Relaxed surfaces of TlSnN2Pm3Ca3 (R-3m)

Miller indices refer to the conventional cell with roughly a = 6.9 Å, c = 16.9 Å. A slab's termination, or an adsorbate's site, needn't be the most stable one. Unless it was free, the lattice is the bulk crystal's, which may come from another functional.

A (01-12) slab (9 Ca, 6 N, 9 Pm, 3 Sn and 3 Tl atoms), relaxed in r2SCAN+rVV10 with the first 10 atoms held:
30
Lattice="6.9476 0 0 0 6.9681 0 0 0 27.8115" pbc="T T F"
N 3.467 0 12.723
Ca 1.686 1.742 12.692
Pm 5.159 1.742 12.692
N 6.852 3.484 12.66
Ca 1.686 5.226 12.692
Pm 5.159 5.226 12.692
Pm 3.412 0 15.152
Sn 6.886 0 15.152
Tl 3.412 3.484 15.152
Ca 6.886 3.484 15.152
Pm 1.748 1.734 7.748
Ca 5.176 1.739 7.69
Pm 1.748 5.234 7.748
Ca 5.176 5.229 7.69
N 3.37 0 7.849
N 0.016 3.484 7.876
Ca 3.46 0 10.219
Tl 6.944 0 10.177
Sn 3.424 3.484 10.192
Pm 6.899 3.484 10.206
N 3.387 0 17.583
Ca 5.133 1.751 17.568
Ca 5.133 5.217 17.568
Pm 1.704 1.754 17.652
Pm 1.704 5.214 17.652
N 6.868 3.484 17.769
Tl 6.898 0 19.744
Sn 3.373 3.484 19.827
Pm 6.767 3.484 20.047
Ca 3.496 0 20.093

A (10-14) slab (9 Ca, 6 N, 9 Pm, 3 Sn and 3 Tl atoms), relaxed in r2SCAN+rVV10:
30
Lattice="6.9681 0 0 0 9.8399 0 0 0 25.9013" pbc="T T F"
Ca 5.518 2.423 8.089
Pm 5.607 7.392 8.1
N 3.808 7.43 9.342
Ca 3.323 4.981 9.371
Pm 3.335 9.813 9.399
N 3.645 2.374 9.502
Tl 6.836 0.001 9.632
Sn 6.837 4.92 9.61
Pm 1.568 2.452 11.021
Ca 1.654 7.409 11.164
Ca 5.145 7.356 11.313
Pm 5.034 2.528 11.356
N 0.021 2.498 12.886
Sn 3.394 0.014 12.951
Ca 6.93 0.014 12.951
Pm 0.097 4.934 12.951
Tl 3.382 4.934 12.951
N 0.021 7.371 13.015
Pm 5.034 7.341 14.545
Ca 5.145 2.513 14.589
Ca 1.654 2.46 14.738
Pm 1.568 7.417 14.88
Tl 6.836 0.028 16.269
Sn 6.837 4.948 16.291
N 3.645 7.494 16.399
Pm 3.335 0.056 16.502
Ca 3.323 4.888 16.53
N 3.808 2.439 16.559
Pm 5.607 2.477 17.802
Ca 5.518 7.446 17.812

A (11-20) slab (9 Ca, 6 N, 9 Pm, 3 Sn and 3 Tl atoms), relaxed in r2SCAN+rVV10:
30
Lattice="6.9476 0 0 -0.041 9.8398 0 0 0 25.9321" pbc="T T F"
Pm 5.578 2.447 8.049
Ca 5.478 7.425 8.158
N 3.808 2.49 9.347
Pm 3.264 4.961 9.372
Ca 3.294 9.829 9.379
N 3.569 7.27 9.531
Sn 6.828 4.907 9.595
Tl 6.783 0.041 9.683
Ca 1.594 2.444 11.134
Pm 1.604 7.42 11.076
Pm 5.049 2.498 11.347
Ca 5.068 7.325 11.347
Sn 3.385 0 12.966
N 6.895 2.429 12.966
Ca 0.047 4.93 12.966
Tl 3.363 4.892 12.966
N 0.044 7.402 12.966
Pm 6.882 9.829 12.966
Pm 5.049 2.498 14.585
Ca 5.068 7.325 14.585
Ca 1.594 2.444 14.798
Pm 1.604 7.42 14.856
Tl 6.783 0.041 16.249
Sn 6.828 4.907 16.337
N 3.569 7.27 16.401
N 3.808 2.49 16.585
Pm 3.264 4.961 16.56
Ca 3.294 9.829 16.553
Ca 5.478 7.425 17.774
Pm 5.578 2.447 17.883

A (01-15) slab (12 Ca, 8 N, 12 Pm, 4 Sn and 4 Tl atoms), relaxed in r2SCAN+rVV10 with the first 14 atoms held:
40
Lattice="6.9681 0 0 3.484 11.5429 0 0 0 27.325" pbc="T T F"
Pm 1.742 4.683 12.182
Pm 5.226 4.683 12.182
Ca 3.484 10.454 12.182
Sn 6.968 10.454 12.182
N 6.968 6.227 12.874
Pm 3.484 2.054 13.662
Tl 6.968 2.054 13.662
Ca 5.226 7.825 13.662
Ca 8.71 7.825 13.662
N 3.484 9.423 14.451
Sn 3.484 5.196 15.143
Ca 6.968 5.196 15.143
Pm 5.226 10.968 15.143
Pm 8.71 10.968 15.143
Ca 5.336 6.86 7.88
Ca 8.6 6.86 7.88
N 6.968 8.348 8.59
Ca 3.484 4.019 9.218
Pm 5.229 10.053 9.165
Pm 8.707 10.053 9.165
Sn 6.968 4.33 9.3
N 3.484 11.333 10.002
Ca 1.656 1.544 10.656
Ca 5.312 1.544 10.656
Tl 3.484 7.323 10.66
Pm 6.968 7.426 10.793
N 3.484 3.108 11.388
N 3.484 0.99 15.818
Ca 1.749 2.622 16.533
Ca 5.219 2.622 16.533
Tl 6.968 8.328 16.57
Pm 3.484 8.612 16.876
N 6.968 4.034 17.523
Sn 6.968 0.138 17.831
Ca 6.968 11.512 18.12
Pm 5.246 5.832 18.2
Pm 8.69 5.832 18.2
N 3.484 7.062 18.421
Tl 3.484 3.318 19.344
Pm 6.968 2.832 19.395
